Relaxed structures from a DFT study of Cd on Ga's site at the coherent twin boundary on (111) in GaP (F-43m); a rotation twin

They can include metastable forms, forms that only their symmetry keeps from distorting, and reference structures, such as a clean host or a free molecule. Many lattices were held, and may come from another functional. Learned potentials proposed many of the starting structures, and made any amorphous part.

A periodic cell with the fault and a point defect at one site (1 Cd, 143 Ga and 144 P atoms, charge -1), relaxed in r2SCAN:
288
Lattice="11.5961 -6.695 0 0 13.3901 0 0 0 37.8991" pbc="T T T"
P 5.788 -3.34 2.341
P 9.663 -3.348 2.349
P 3.863 0.003 2.349
P 1.933 3.347 2.349
P 5.809 3.355 2.341
P 9.666 3.35 2.349
P 0 6.685 2.341
P 7.733 6.698 2.349
P 1.93 10.045 2.349
P 0 0.002 2.355
P 7.731 0.002 2.354
P 3.866 6.697 2.354
Ga 7.719 -4.454 3.129
Ga 5.794 -1.111 3.146
Ga 9.663 -1.119 3.146
Ga 3.878 2.241 3.129
Ga 7.736 2.235 3.146
Ga 1.934 5.576 3.146
Ga 5.802 5.584 3.146
Ga 0 8.914 3.129
Ga 3.861 8.93 3.146
Ga 1.932 -1.114 3.156
Ga 0 2.233 3.155
Ga 9.664 5.581 3.155
P 7.713 -4.451 5.479
P 1.927 -1.111 5.513
P 5.792 -1.109 5.507
P 9.663 -1.121 5.507
P 0 2.227 5.513
P 3.884 2.244 5.479
P 7.738 2.237 5.507
P 1.934 5.574 5.507
P 5.804 5.585 5.507
P 9.67 5.584 5.513
P 0 8.907 5.479
P 3.859 8.932 5.507
Ga 9.635 -5.561 6.296
Ga 3.857 -2.225 6.306
Ga 7.723 -2.229 6.297
Ga 1.961 1.134 6.296
Ga 5.803 1.124 6.297
Ga 9.667 1.111 6.297
Ga 0 4.456 6.306
Ga 3.874 4.466 6.297
Ga 7.74 4.47 6.306
Ga 1.93 7.806 6.297
Ga 5.794 7.819 6.296
Ga 0 11.128 6.296
P 9.562 -5.518 8.62
P 2.035 1.177 8.62
P 0 11.042 8.62
P 3.852 -2.222 8.669
P 7.708 -2.211 8.66
P 5.826 1.129 8.66
P 9.659 1.088 8.66
P 0 4.45 8.669
P 3.889 4.484 8.66
P 7.745 4.473 8.669
P 1.938 7.783 8.66
P 5.77 7.824 8.66
Ga 5.785 -3.338 9.448
Ga 9.631 -3.342 9.439
Ga 3.885 0.029 9.439
Ga 9.677 3.319 9.439
Ga 1.966 3.353 9.439
Ga 5.812 3.358 9.448
Ga 0.001 6.681 9.448
Ga 7.712 6.724 9.439
Ga 1.92 10.015 9.439
Cd 0 0.002 9.473
Ga 7.731 0.002 9.452
Ga 3.866 6.697 9.452
P 9.661 -3.354 11.831
P 5.797 -3.345 11.833
P 3.86 0.008 11.831
P 7.731 0.002 11.837
P 1.935 3.341 11.831
P 5.8 3.35 11.833
P 9.672 3.351 11.831
P 0 6.695 11.833
P 3.866 6.697 11.837
P 7.737 6.703 11.831
P 1.925 10.046 11.831
P 0 0.002 11.978
Ga 3.86 -2.227 12.61
Ga 7.736 -2.234 12.618
Ga 5.793 1.115 12.618
Ga 9.664 1.123 12.619
Ga 0 4.458 12.611
Ga 3.861 4.461 12.618
Ga 7.737 4.468 12.61
Ga 1.932 7.818 12.618
Ga 5.804 7.81 12.618
Ga 9.668 -5.58 12.659
Ga 1.928 1.115 12.659
Ga 0 11.165 12.659
P 9.646 -5.568 15.027
P 3.863 -2.229 14.987
P 7.727 -2.231 14.993
P 1.95 1.127 15.027
P 5.8 1.12 14.993
P 9.666 1.114 14.993
P 0 4.461 14.987
P 3.869 4.464 14.993
P 7.734 4.466 14.987
P 1.931 7.809 14.993
P 5.797 7.815 14.993
P 0 11.14 15.027
Ga 7.721 -4.456 15.797
Ga 1.932 -1.115 15.783
Ga 5.795 -1.113 15.773
Ga 9.663 -1.119 15.773
Ga 0 2.232 15.783
Ga 3.876 2.239 15.797
Ga 7.734 2.234 15.773
Ga 1.933 5.577 15.773
Ga 5.801 5.582 15.773
Ga 9.664 5.581 15.783
Ga 0 8.916 15.797
Ga 3.862 8.929 15.773
P 5.797 -1.116 18.148
P 9.663 -1.119 18.148
P 7.732 2.232 18.148
P 1.933 5.576 18.148
P 5.799 5.58 18.148
P 3.863 8.927 18.148
P 7.722 -4.46 18.165
P 1.934 -1.118 18.156
P 0 2.233 18.156
P 3.873 2.235 18.166
P 9.662 5.577 18.156
P 0 8.917 18.165
Ga 5.791 -3.344 18.942
Ga 9.662 -3.348 18.939
Ga 0 -0.001 18.937
Ga 3.866 -0.001 18.939
Ga 7.73 -0.001 18.932
Ga 1.934 3.347 18.939
Ga 9.663 3.345 18.939
Ga 5.804 3.351 18.942
Ga 0 6.686 18.942
Ga 3.865 6.694 18.932
Ga 7.729 6.695 18.939
Ga 1.932 10.04 18.939
P 5.795 -3.347 21.312
P 9.663 -3.348 21.31
P 0 -0.001 21.308
P 3.866 -0.001 21.31
P 7.73 -0.001 21.304
P 1.933 3.347 21.31
P 5.801 3.349 21.312
P 9.663 3.346 21.31
P 0 6.69 21.312
P 3.865 6.694 21.304
P 7.73 6.694 21.31
P 1.933 10.041 21.31
Ga 9.663 -5.58 22.094
Ga 3.863 -2.232 22.098
Ga 7.73 -2.232 22.093
Ga 1.933 1.115 22.094
Ga 5.799 1.115 22.093
Ga 9.662 1.114 22.093
Ga 0 4.46 22.097
Ga 3.866 4.463 22.093
Ga 7.732 4.463 22.097
Ga 1.933 7.809 22.094
Ga 5.797 7.81 22.093
Ga 0 11.157 22.094
P 7.73 -2.233 24.463
P 1.932 1.114 24.463
P 5.798 1.114 24.463
P 9.663 1.114 24.463
P -0.001 4.461 24.465
P 3.865 4.462 24.463
P 7.731 4.462 24.465
P 1.932 7.809 24.463
P 5.797 7.809 24.463
P 9.663 7.809 24.463
P -0.001 11.157 24.463
P 3.864 11.157 24.465
Ga 3.865 2.23 25.249
Ga -0.001 8.925 25.249
Ga 7.73 8.925 25.249
Ga 5.797 -1.117 25.25
Ga 9.662 -1.118 25.25
Ga -0.001 2.23 25.251
Ga 7.731 2.23 25.25
Ga 1.932 5.577 25.25
Ga 5.797 5.578 25.25
Ga 9.663 5.578 25.251
Ga 3.864 8.925 25.25
Ga 1.932 12.273 25.251
P 5.797 -1.118 27.616
P 9.663 -1.118 27.616
P -0.001 2.229 27.617
P 3.865 2.23 27.615
P 7.73 2.229 27.616
P 1.932 5.577 27.616
P 5.797 5.577 27.616
P 9.663 5.577 27.616
P -0.001 8.924 27.615
P 3.865 8.925 27.616
P 7.73 8.925 27.615
P 1.932 12.272 27.616
Ga 9.662 -3.35 28.41
Ga 3.865 -0.002 28.41
Ga 7.73 -0.002 28.41
Ga 1.932 3.345 28.41
Ga 5.797 3.345 28.41
Ga 9.663 3.345 28.41
Ga -0.001 6.693 28.411
Ga 3.865 6.693 28.41
Ga 7.73 6.693 28.41
Ga 1.932 10.04 28.41
Ga 5.797 10.04 28.41
Ga -0.001 13.388 28.41
P 9.663 -3.35 30.787
P 3.865 -0.002 30.787
P 7.73 -0.002 30.786
P 1.932 3.345 30.787
P 5.797 3.345 30.787
P 9.663 3.345 30.787
P -0.001 6.693 30.787
P 3.865 6.693 30.786
P 7.73 6.693 30.787
P 1.932 10.04 30.787
P 5.798 10.04 30.787
P -0.001 13.388 30.786
Ga 5.798 -1.118 31.579
Ga 9.663 -1.118 31.579
Ga 0 2.229 31.578
Ga 3.865 2.23 31.58
Ga 7.731 2.229 31.579
Ga 1.933 5.577 31.579
Ga 5.797 5.577 31.579
Ga 9.663 5.577 31.578
Ga 0 8.925 31.58
Ga 3.865 8.924 31.579
Ga 7.731 8.925 31.58
Ga 1.932 12.272 31.578
P 7.73 -4.464 33.942
P 1.931 -1.116 33.94
P 5.798 -1.117 33.941
P 9.663 -1.117 33.941
P -0.001 2.229 33.94
P 3.865 2.231 33.942
P 7.73 2.23 33.941
P 1.932 5.578 33.941
P 5.797 5.578 33.941
P 9.664 5.579 33.94
P 0 8.926 33.942
P 3.865 8.926 33.941
Ga 9.663 -5.58 34.734
Ga 3.863 -2.232 34.73
Ga 7.731 -2.232 34.734
Ga 1.932 1.115 34.734
Ga 5.798 1.115 34.734
Ga 9.663 1.115 34.734
Ga 0 4.461 34.73
Ga 3.865 4.463 34.734
Ga 7.732 4.463 34.73
Ga 1.933 7.81 34.734
Ga 5.798 7.81 34.734
Ga 0 11.158 34.734
P 9.664 -5.578 37.095
P 3.862 -2.228 37.09
P 7.73 -2.23 37.096
P 1.932 1.117 37.095
P 5.798 1.118 37.096
P 9.663 1.117 37.096
P 0 4.461 37.089
P 3.866 4.465 37.096
P 7.734 4.467 37.089
P 1.933 7.812 37.096
P 5.798 7.813 37.096
P 0 11.161 37.095
Ga 5.793 -3.343 37.883
Ga 9.664 -3.346 37.889
Ga 0 0.002 37.894
Ga 3.865 0.002 37.889
Ga 7.731 0.002 37.891
Ga 1.932 3.349 37.888
Ga 5.803 3.352 37.883
Ga 9.664 3.35 37.889
Ga 0 6.691 37.883
Ga 3.866 6.697 37.891
Ga 7.732 6.697 37.889
Ga 1.933 10.045 37.889

A periodic cell with the fault and a point defect at one site (1 Cd, 143 Ga and 144 P atoms, charge -1), relaxed in r2SCAN:
288
Lattice="11.5961 -6.695 0 0 13.3901 0 0 0 37.8991" pbc="T T T"
P 5.798 -3.346 2.349
P 7.731 0.002 2.349
P 9.668 3.35 2.349
P 0.002 6.694 2.349
P 3.868 6.694 2.349
P 7.735 6.697 2.349
P 9.667 -3.347 2.352
P 0.003 0.002 2.353
P 3.867 0.002 2.353
P 1.935 3.348 2.353
P 5.8 3.348 2.352
P 1.935 10.045 2.352
Ga 7.731 -4.46 3.142
Ga 5.8 -1.114 3.146
Ga 9.663 -1.114 3.142
Ga 7.735 2.235 3.142
Ga 1.935 5.58 3.146
Ga 5.803 5.581 3.142
Ga 9.666 5.58 3.146
Ga 0.003 8.925 3.142
Ga 3.867 8.925 3.142
Ga 1.935 -1.113 3.15
Ga 0.003 2.232 3.15
Ga 3.866 2.232 3.15
P 7.728 -4.459 5.5
P 1.934 -1.112 5.51
P 5.798 -1.114 5.506
P 9.66 -1.113 5.5
P 0.004 2.231 5.51
P 3.864 2.231 5.51
P 7.736 2.236 5.501
P 1.934 5.578 5.506
P 5.805 5.582 5.5
P 9.667 5.581 5.506
P 0.003 8.922 5.501
P 3.866 8.922 5.5
Ga 9.66 -5.573 6.295
Ga 7.73 -2.229 6.301
Ga 11.591 -2.229 6.295
Ga 1.935 1.117 6.33
Ga 5.805 1.121 6.295
Ga 9.665 1.117 6.298
Ga 3.874 4.467 6.295
Ga 7.735 4.466 6.302
Ga 1.934 7.809 6.302
Ga 5.8 7.812 6.298
Ga 0.003 11.152 6.295
Ga 3.865 11.152 6.295
P 9.654 -5.574 8.648
P 11.588 -2.225 8.648
P 5.808 1.12 8.648
P 3.874 4.47 8.648
P -0.001 11.148 8.648
P 3.866 11.148 8.648
P 7.73 -2.231 8.662
P 1.933 1.116 8.687
P 9.664 1.116 8.657
P 7.732 4.464 8.662
P 1.933 7.81 8.662
P 5.799 7.811 8.657
Ga 9.665 -3.348 9.46
Ga 3.89 -0.014 9.454
Ga 7.733 0.002 9.46
Ga 11.594 0.001 9.46
Ga 5.798 3.347 9.46
Ga 9.664 3.345 9.46
Ga 1.933 3.377 9.454
Ga 3.868 6.696 9.46
Ga 7.729 6.697 9.46
Ga 11.572 6.681 9.455
Ga 1.933 10.044 9.46
Ga 5.798 10.04 9.46
P 9.674 -3.355 11.836
P 3.972 -0.063 11.789
P 7.758 -0.008 11.835
P 11.587 0.028 11.836
P 5.785 3.34 11.836
P 9.641 3.326 11.836
P 1.932 3.472 11.789
P 11.486 6.632 11.789
P 3.872 6.723 11.835
P 7.701 6.686 11.835
P 5.817 10.021 11.835
P 1.931 10.055 11.836
Ga 3.892 -2.238 12.609
Ga 7.741 -2.239 12.616
Cd 1.931 1.115 12.632
Ga 5.816 1.093 12.609
Ga 9.662 1.115 12.626
Ga 0.008 4.49 12.609
Ga 3.854 4.49 12.609
Ga 7.717 4.456 12.616
Ga 11.565 4.457 12.609
Ga 1.932 7.824 12.616
Ga 5.797 7.81 12.626
Ga 9.642 7.788 12.609
P 9.666 -5.578 14.988
P 7.729 -2.234 14.989
P 11.595 -2.239 14.988
P 5.79 1.116 14.988
P 9.661 1.114 14.997
P 3.862 4.456 14.987
P 7.727 4.461 14.989
P 1.93 7.811 14.989
P 5.795 7.809 14.997
P 0.001 11.16 14.988
P 3.858 11.161 14.988
P 1.929 1.114 15.13
Ga 1.93 -1.111 15.81
Ga 5.792 -1.116 15.768
Ga 9.666 -1.122 15.773
Ga 0.002 2.228 15.81
Ga 3.857 2.227 15.81
Ga 7.721 2.227 15.773
Ga 11.594 2.237 15.773
Ga 1.93 5.574 15.768
Ga 5.789 5.573 15.773
Ga 9.663 5.579 15.769
Ga 3.861 8.932 15.773
Ga 7.734 8.922 15.773
P 5.793 -1.117 18.145
P 9.657 -1.118 18.15
P 7.728 2.232 18.15
P 1.929 5.575 18.145
P 5.797 5.577 18.149
P 9.661 5.578 18.146
P 3.859 8.923 18.15
P 7.726 8.927 18.15
P 11.575 -4.455 18.181
P 3.879 2.24 18.18
P 11.594 2.228 18.15
P 1.929 12.253 18.181
Ga 3.861 -0.001 18.937
Ga 7.725 0 18.93
Ga 11.592 -0.005 18.931
Ga 1.929 3.344 18.937
Ga 9.662 3.347 18.931
Ga 3.862 6.69 18.93
Ga 7.729 6.695 18.93
Ga 11.593 6.694 18.938
Ga 5.791 10.041 18.93
Ga 9.649 -3.344 18.953
Ga 5.804 3.351 18.953
Ga 1.929 10.029 18.953
P 9.653 -3.345 21.322
P 3.864 -0.003 21.311
P 7.727 0 21.305
P 11.593 -0.003 21.305
P 1.93 3.348 21.311
P 5.802 3.35 21.321
P 9.662 3.347 21.306
P 3.863 6.692 21.305
P 7.729 6.694 21.305
P 11.591 6.693 21.312
P 1.93 10.033 21.322
P 5.794 10.042 21.305
Ga 7.722 -2.23 22.098
Ga 11.592 -2.233 22.095
Ga 1.93 1.114 22.092
Ga 5.796 1.114 22.094
Ga 9.66 1.115 22.089
Ga 3.863 4.462 22.094
Ga 7.733 4.465 22.098
Ga 11.593 4.461 22.095
Ga 1.93 7.803 22.098
Ga 5.795 7.809 22.089
Ga 9.659 7.81 22.095
Ga 3.862 11.156 22.094
P 7.726 -2.231 24.467
P 11.594 -2.232 24.465
P 1.931 1.115 24.464
P 5.797 1.115 24.465
P 9.662 1.115 24.461
P 3.864 4.463 24.465
P 7.732 4.464 24.467
P 11.594 4.462 24.466
P 1.931 7.806 24.467
P 5.796 7.81 24.461
P 9.661 7.81 24.466
P 3.864 11.157 24.465
Ga 11.594 -4.464 25.249
Ga 9.661 -1.116 25.249
Ga 3.863 2.231 25.249
Ga 7.73 2.231 25.249
Ga 11.594 2.23 25.249
Ga 5.797 5.579 25.249
Ga 3.864 8.925 25.249
Ga 7.728 8.926 25.249
Ga 1.931 12.273 25.249
Ga 5.795 -1.115 25.253
Ga 1.931 5.576 25.253
Ga 9.663 5.579 25.253
P 7.729 -4.463 27.617
P 1.932 -1.116 27.617
P 5.797 -1.115 27.619
P 9.662 -1.115 27.617
P -0.001 2.232 27.617
P 3.865 2.232 27.617
P 7.731 2.232 27.617
P 1.932 5.578 27.619
P 5.798 5.58 27.617
P 9.663 5.58 27.62
P -0.001 8.926 27.617
P 3.865 8.926 27.617
Ga 5.797 -3.348 28.411
Ga 9.662 -3.347 28.409
Ga 0 0 28.411
Ga 3.864 0 28.41
Ga 7.73 0 28.41
Ga 1.932 3.347 28.41
Ga 5.798 3.348 28.409
Ga 9.663 3.347 28.41
Ga -0.001 6.695 28.411
Ga 3.865 6.695 28.41
Ga 7.73 6.696 28.41
Ga 1.932 10.042 28.409
P 5.799 -3.347 30.789
P 9.664 -3.346 30.788
P 0.001 0.001 30.789
P 3.866 0.001 30.789
P 7.732 0.001 30.789
P 1.934 3.348 30.789
P 5.799 3.348 30.788
P 9.664 3.349 30.789
P 0.001 6.696 30.789
P 3.866 6.696 30.788
P 7.732 6.696 30.789
P 1.934 10.044 30.788
Ga 7.732 -4.462 31.579
Ga 1.934 -1.115 31.58
Ga 5.799 -1.115 31.579
Ga 9.664 -1.115 31.579
Ga 0.001 2.233 31.58
Ga 3.866 2.233 31.579
Ga 7.732 2.233 31.579
Ga 1.934 5.58 31.579
Ga 5.799 5.58 31.579
Ga 9.664 5.58 31.58
Ga 0.001 8.928 31.579
Ga 3.866 8.928 31.579
P 7.733 -4.462 33.943
P 1.935 -1.114 33.943
P 5.8 -1.114 33.943
P 9.665 -1.115 33.943
P 0.002 2.233 33.943
P 3.867 2.233 33.943
P 7.733 2.233 33.943
P 1.935 5.581 33.943
P 5.8 5.58 33.943
P 9.665 5.581 33.943
P 0.002 8.928 33.943
P 3.867 8.928 33.943
Ga 9.666 -5.577 34.733
Ga 3.867 -2.23 34.733
Ga 7.733 -2.23 34.733
Ga 1.935 1.118 34.734
Ga 5.8 1.117 34.733
Ga 9.666 1.118 34.733
Ga 0.002 4.464 34.733
Ga 3.867 4.465 34.733
Ga 7.733 4.465 34.733
Ga 1.935 7.813 34.733
Ga 5.8 7.812 34.733
Ga 0.002 11.16 34.733
P 9.667 -5.577 37.096
P 3.868 -2.229 37.096
P 7.734 -2.23 37.097
P 1.935 1.118 37.097
P 5.8 1.118 37.096
P 9.666 1.118 37.096
P 0.003 4.464 37.096
P 3.868 4.464 37.096
P 7.734 4.465 37.097
P 1.936 7.813 37.096
P 5.801 7.813 37.096
P 0.003 11.161 37.096
Ga 5.8 -3.345 37.888
Ga 9.667 -3.346 37.89
Ga 0.003 0.002 37.891
Ga 3.868 0.002 37.89
Ga 7.733 0.002 37.887
Ga 1.936 3.349 37.89
Ga 5.801 3.349 37.89
Ga 9.667 3.35 37.887
Ga 0.003 6.696 37.888
Ga 3.869 6.696 37.887
Ga 7.735 6.698 37.887
Ga 1.936 10.045 37.89

A periodic cell with the fault and a point defect at one site (1 Cd, 143 Ga and 144 P atoms, charge -1), relaxed in r2SCAN:
288
Lattice="11.5961 -6.695 0 0 13.3901 0 0 0 37.8991" pbc="T T T"
Ga 0.001 0.001 -0.001
Ga 3.865 0.001 -0.001
Ga 1.932 3.348 -0.001
P 9.643 -3.337 2.322
P 5.817 3.358 2.321
P 1.932 10.019 2.322
P 0.004 0.002 2.357
P 3.859 0.002 2.357
P 7.725 0.003 2.352
P 11.594 -0.008 2.352
P 1.932 3.34 2.357
P 9.669 3.349 2.352
P 3.866 6.687 2.352
P 7.735 6.698 2.352
P 5.791 10.044 2.352
Ga 7.726 -4.458 3.143
Ga 11.566 -4.447 3.138
Ga 5.79 -1.112 3.149
Ga 9.655 -1.117 3.142
Ga 3.894 2.248 3.137
Ga 7.734 2.237 3.142
Ga 1.932 5.569 3.149
Ga 5.805 5.578 3.142
Ga 9.67 5.583 3.15
Ga 0.003 8.919 3.142
Ga 3.861 8.919 3.142
Ga 1.932 12.239 3.138
P 11.49 -4.405 5.463
P 5.785 -1.111 5.513
P 9.64 -1.1 5.507
P 7.756 2.24 5.507
P 11.59 2.201 5.507
P 3.968 2.29 5.462
P 1.932 5.564 5.513
P 5.819 5.595 5.507
P 9.674 5.584 5.514
P 3.868 8.897 5.507
P 7.702 8.935 5.508
P 1.931 12.151 5.463
Ga 9.643 -5.558 6.28
Ga 7.717 -2.226 6.291
Ga 11.566 -2.23 6.28
Cd 1.931 1.114 6.292
Ga 5.815 1.138 6.28
Ga 9.662 1.114 6.291
Ga 3.894 4.466 6.28
Ga 7.742 4.469 6.291
Ga 1.931 7.795 6.291
Ga 5.796 7.809 6.291
Ga 0.009 11.128 6.281
Ga 3.853 11.129 6.28
P 9.668 -5.583 8.66
P 3.861 -2.228 8.66
P 7.727 -2.233 8.664
P 5.789 1.112 8.659
P 9.662 1.113 8.663
P 0.003 4.455 8.66
P 3.859 4.455 8.659
P 7.731 4.462 8.664
P 1.931 7.806 8.664
P 5.796 7.808 8.663
P 0.001 11.162 8.66
P 1.931 1.113 8.789
Ga 9.665 -3.352 9.449
Ga 7.722 0.003 9.448
Ga 11.593 -0.011 9.448
Ga 5.793 3.343 9.449
Ga 9.67 3.348 9.449
Ga 3.865 6.684 9.449
Ga 7.736 6.698 9.449
Ga 1.931 10.043 9.45
Ga 5.789 10.043 9.448
Ga 0.007 0.002 9.486
Ga 3.856 0.002 9.486
Ga 1.931 3.335 9.486
P 9.663 -3.352 11.839
P 7.73 -0.003 11.837
P 11.594 -0.002 11.836
P 5.794 3.343 11.839
P 9.661 3.344 11.837
P 3.864 6.693 11.837
P 7.728 6.692 11.837
P 1.931 10.041 11.839
P 5.797 10.039 11.836
P 3.878 -0.011 11.869
P 1.931 3.361 11.869
P 11.58 6.684 11.869
Ga 7.73 -2.236 12.621
Ga 11.591 -2.23 12.636
Ga 1.931 1.113 12.62
Ga 5.802 1.113 12.636
Ga 9.662 1.113 12.621
Ga 3.867 4.465 12.637
Ga 7.728 4.459 12.621
Ga 11.592 4.454 12.636
Ga 1.931 7.809 12.621
Ga 5.796 7.808 12.622
Ga 9.655 7.808 12.636
Ga 3.866 11.149 12.636
P 7.729 -2.233 14.994
P 11.591 -2.232 15.005
P 1.932 1.113 14.995
P 5.801 1.116 15.005
P 9.663 1.113 14.995
P 3.869 4.463 15.005
P 7.731 4.461 14.994
P 1.932 7.807 14.995
P 5.797 7.808 14.995
P 9.658 7.811 15.005
P -0.001 11.151 15.005
P 3.864 11.151 15.005
Ga 5.797 -1.118 15.781
Ga 9.658 -1.116 15.785
Ga 0 2.229 15.782
Ga 3.863 2.229 15.782
Ga 7.733 2.232 15.785
Ga 1.932 5.577 15.782
Ga 5.801 5.579 15.785
Ga 9.662 5.577 15.782
Ga -0.001 8.92 15.784
Ga 3.864 8.92 15.785
Ga 7.727 8.927 15.784
Ga 1.932 12.273 15.782
P 7.729 -4.463 18.155
P 1.932 -1.117 18.153
P 5.798 -1.117 18.153
P 9.661 -1.115 18.155
P -0.001 2.231 18.153
P 3.865 2.231 18.153
P 7.732 2.232 18.155
P 1.932 5.578 18.153
P 5.8 5.579 18.155
P 9.663 5.579 18.153
P 0 8.924 18.155
P 3.865 8.924 18.155
Ga 5.796 -3.348 18.94
Ga 9.662 -3.348 18.938
Ga 0 -0.001 18.939
Ga 3.865 -0.001 18.938
Ga 7.729 0.001 18.94
Ga 1.932 3.347 18.938
Ga 5.798 3.347 18.939
Ga 9.665 3.348 18.94
Ga -0.001 6.693 18.94
Ga 3.865 6.692 18.94
Ga 7.732 6.696 18.94
Ga 1.932 10.041 18.938
P 5.799 -3.346 21.309
P 9.664 -3.347 21.307
P 0.001 0.001 21.308
P 3.867 0.001 21.307
P 7.731 0.001 21.309
P 1.934 3.348 21.307
P 5.799 3.348 21.308
P 9.665 3.349 21.309
P 0.001 6.695 21.309
P 3.867 6.695 21.309
P 7.732 6.696 21.309
P 1.934 10.043 21.307
Ga 9.665 -5.578 22.095
Ga 3.866 -2.231 22.095
Ga 7.732 -2.231 22.095
Ga 1.934 1.117 22.095
Ga 5.799 1.117 22.095
Ga 9.664 1.117 22.095
Ga 0.001 4.464 22.095
Ga 3.866 4.464 22.095
Ga 7.732 4.464 22.095
Ga 1.934 7.812 22.095
Ga 5.799 7.812 22.095
Ga 0.002 11.159 22.095
P 9.665 -5.577 24.462
P 3.867 -2.23 24.462
P 7.733 -2.23 24.462
P 1.935 1.118 24.462
P 5.8 1.118 24.462
P 9.665 1.118 24.462
P 0.002 4.465 24.462
P 3.867 4.465 24.462
P 7.733 4.465 24.462
P 1.935 7.813 24.462
P 5.8 7.813 24.462
P 0.002 11.16 24.462
Ga 7.733 -4.462 25.251
Ga 1.935 -1.114 25.25
Ga 5.8 -1.114 25.251
Ga 9.665 -1.114 25.251
Ga 0.002 2.234 25.25
Ga 3.867 2.233 25.25
Ga 7.733 2.233 25.251
Ga 1.935 5.581 25.251
Ga 5.8 5.581 25.251
Ga 9.665 5.581 25.251
Ga 0.002 8.929 25.251
Ga 3.867 8.929 25.251
P 7.733 -4.462 27.615
P 1.934 -1.115 27.614
P 5.8 -1.114 27.615
P 9.665 -1.115 27.615
P 0.001 2.233 27.614
P 3.867 2.233 27.614
P 7.732 2.233 27.615
P 1.934 5.581 27.615
P 5.8 5.581 27.615
P 9.665 5.581 27.615
P 0.002 8.928 27.615
P 3.867 8.928 27.615
Ga 5.8 -3.346 28.41
Ga 9.665 -3.346 28.411
Ga 0.002 0.002 28.409
Ga 3.866 0.002 28.409
Ga 7.732 0.002 28.41
Ga 1.934 3.348 28.409
Ga 5.8 3.349 28.411
Ga 9.665 3.349 28.41
Ga 0.001 6.697 28.41
Ga 3.867 6.697 28.41
Ga 7.732 6.697 28.41
Ga 1.934 10.044 28.411
P 5.799 -3.345 30.785
P 9.665 -3.345 30.786
P 0.003 0.003 30.784
P 3.866 0.003 30.783
P 7.732 0.002 30.785
P 1.934 3.348 30.784
P 5.799 3.35 30.787
P 9.665 3.35 30.785
P 0.001 6.697 30.785
P 3.867 6.697 30.785
P 7.732 6.697 30.785
P 1.934 10.045 30.786
Ga 7.732 -4.461 31.58
Ga 1.934 -1.113 31.58
Ga 5.798 -1.112 31.576
Ga 9.665 -1.113 31.58
Ga 0.002 2.234 31.58
Ga 3.866 2.234 31.58
Ga 7.733 2.234 31.58
Ga 1.934 5.58 31.575
Ga 5.8 5.582 31.58
Ga 9.666 5.582 31.576
Ga 0.001 8.929 31.58
Ga 3.867 8.929 31.58
P 7.731 -4.461 33.94
P 1.933 -1.113 33.94
P 5.795 -1.112 33.934
P 9.664 -1.114 33.94
P 0.001 2.233 33.94
P 3.865 2.233 33.94
P 7.732 2.234 33.94
P 1.933 5.577 33.934
P 5.799 5.581 33.94
P 9.667 5.583 33.934
P 0 8.928 33.94
P 3.866 8.928 33.94
Ga 9.664 -5.578 34.733
Ga 3.866 -2.229 34.733
Ga 7.726 -2.227 34.727
Ga 1.934 1.118 34.738
Ga 5.798 1.117 34.733
Ga 9.664 1.118 34.735
Ga 0.001 4.465 34.733
Ga 3.865 4.465 34.733
Ga 7.737 4.468 34.727
Ga 1.933 7.807 34.727
Ga 5.799 7.812 34.736
Ga 0.001 11.161 34.733
P 9.666 -5.577 37.092
P 3.863 -2.23 37.092
P 7.72 -2.225 37.084
P 1.933 1.116 37.098
P 5.796 1.118 37.092
P 9.663 1.116 37.097
P -0.001 4.461 37.092
P 3.866 4.461 37.092
P 7.742 4.47 37.084
P 1.933 7.799 37.084
P 5.798 7.811 37.097
P 0.003 11.16 37.092
Ga 5.794 -3.346 37.89
Ga 9.65 -3.339 37.871
Ga 7.727 0.004 37.89
Ga 9.669 3.35 37.89
Ga 5.811 3.356 37.871
Ga -0.001 6.691 37.89
Ga 3.867 6.69 37.889
Ga 7.735 6.699 37.89
Ga 1.933 10.028 37.872
